Relaxed crystal structures

Rb (Im-3m), relaxed in r2SCAN:
{"group": "Im-3m", "cell": {"a": 5.747}, "sites": [["Rb", "2a", 0, 0, 0]]}

Rb4Sn9 (I4mm), relaxed in r2SCAN:
{"group": "I4mm", "cell": {"a": 10.733, "c": 9.49}, "sites": [["Rb", "8d", 0.2959, 0, 0.49], ["Sn", "2a", 0, 0, 0.2767], ["Sn", "8d", 0.2137, 0, 0.0829], ["Sn", "8c", 0.1409, 0.1409, 0.8258]]}
